Relaxed structures: Fm-3m HfC(100) on P4/mmm NbRu(110)

4 cells of HfC(100) on 3 of NbRu(110), with [011] along [001]; the film is strained by +3.8% and −1.6% in the plane and −0.2% along its normal. The learned potential PET-MAD placed the film on the substrate, for up to three pairs of terminations. DFT then relaxed up to 6 Å on each side of the interface, with the rest of the substrate held and the rest of the film rigid, and the same atoms of each slab alone.

The interface (20 C, 20 Hf, 18 Nb and 18 Ru atoms), relaxed in r2SCAN+rVV10:
76
Lattice="3.3987 0 0 0 12.8919 0 0 0 35.84" pbc="T T F"
Nb 3.311 2.149 6.691
Nb 3.311 6.446 6.691
Nb 3.311 10.743 6.691
Ru 1.794 4.287 6.874
Ru 1.794 8.584 6.874
Ru 1.794 12.882 6.874
Ru 1.672 2.143 8.914
Nb 0.021 4.295 8.852
Ru 1.672 6.44 8.914
Nb 0.021 8.592 8.852
Ru 1.672 10.737 8.914
Nb 0.021 12.889 8.852
Nb 3.389 2.148 11.062
Ru 1.712 4.295 11.069
Nb 3.389 6.445 11.062
Ru 1.712 8.593 11.069
Nb 3.389 10.742 11.062
Ru 1.712 12.89 11.069
Nb 0 0.07 13.191
Nb 3.398 8.525 13.192
Ru 1.702 10.743 13.151
Ru 1.712 2.212 13.259
Nb 0.004 4.297 13.277
Ru 1.712 6.382 13.258
Nb 3.397 10.744 15.221
Ru 1.702 0.027 15.318
Ru 1.701 8.569 15.317
Ru 1.715 4.298 15.421
Nb 0.024 2.093 15.559
Nb 0.022 6.502 15.558
Ru 1.694 10.744 17.158
Ru 1.747 2.132 17.446
Ru 1.744 6.465 17.445
Nb 3.38 4.298 17.761
Nb 3.373 8.857 17.887
Nb 3.372 12.631 17.888
C 3.364 2.74 19.979
C 3.364 5.854 19.98
C 3.371 9.079 19.972
Hf 1.672 10.743 20.017
C 3.371 12.408 19.972
Hf 1.665 1.147 20.138
Hf 1.665 7.447 20.138
Hf 1.664 4.297 20.157
C 1.668 1.082 22.333
C 1.668 7.513 22.333
Hf 3.368 9.136 22.35
C 1.669 10.743 22.287
Hf 3.368 12.351 22.35
Hf 3.365 2.701 22.389
C 1.666 4.297 22.379
Hf 3.365 5.894 22.389
Hf 1.668 1.075 24.655
C 3.367 2.686 24.655
Hf 1.668 4.297 24.655
C 3.367 5.909 24.655
Hf 1.668 7.52 24.655
C 3.367 9.132 24.655
Hf 1.668 10.743 24.655
C 3.367 12.355 24.655
Hf 3.368 2.688 26.926
Hf 3.368 5.911 26.926
Hf 3.368 9.134 26.926
Hf 3.368 12.357 26.926
C 1.666 1.073 26.977
C 1.666 4.296 26.977
C 1.666 7.519 26.977
C 1.666 10.742 26.977
Hf 1.667 1.075 29.174
C 3.366 2.684 29.249
Hf 1.667 4.298 29.174
C 3.366 5.907 29.249
Hf 1.667 7.521 29.174
C 3.366 9.13 29.249
Hf 1.667 10.744 29.174
C 3.366 12.353 29.249

The strained slab of Fm-3m HfC(100) alone (20 C and 20 Hf atoms), relaxed in r2SCAN+rVV10:
40
Lattice="3.3987 0 0 0 12.8919 0 0 0 22.4" pbc="T T F"
C 3.382 2.684 6.6
C 3.382 5.907 6.6
C 3.382 9.13 6.6
C 3.382 12.352 6.6
Hf 1.683 1.073 6.67
Hf 1.683 4.296 6.67
Hf 1.683 7.519 6.67
Hf 1.683 10.742 6.67
C 1.683 1.073 8.883
Hf 3.382 2.685 8.906
C 1.683 4.296 8.883
Hf 3.382 5.908 8.906
C 1.683 7.519 8.883
Hf 3.382 9.131 8.906
C 1.683 10.742 8.883
Hf 3.382 12.354 8.906
Hf 1.683 1.073 11.2
C 3.382 2.685 11.2
Hf 1.683 4.296 11.2
C 3.382 5.908 11.2
Hf 1.683 7.519 11.2
C 3.382 9.131 11.2
Hf 1.683 10.742 11.2
C 3.382 12.354 11.2
C 1.681 1.072 13.522
Hf 3.383 2.687 13.471
C 1.681 4.295 13.522
Hf 3.383 5.91 13.471
C 1.681 7.518 13.522
Hf 3.383 9.133 13.471
C 1.681 10.741 13.522
Hf 3.383 12.356 13.471
Hf 1.683 1.074 15.719
Hf 1.683 4.297 15.719
Hf 1.683 7.52 15.719
Hf 1.683 10.743 15.719
C 3.381 2.683 15.794
C 3.381 5.906 15.794
C 3.381 9.129 15.794
C 3.381 12.352 15.794
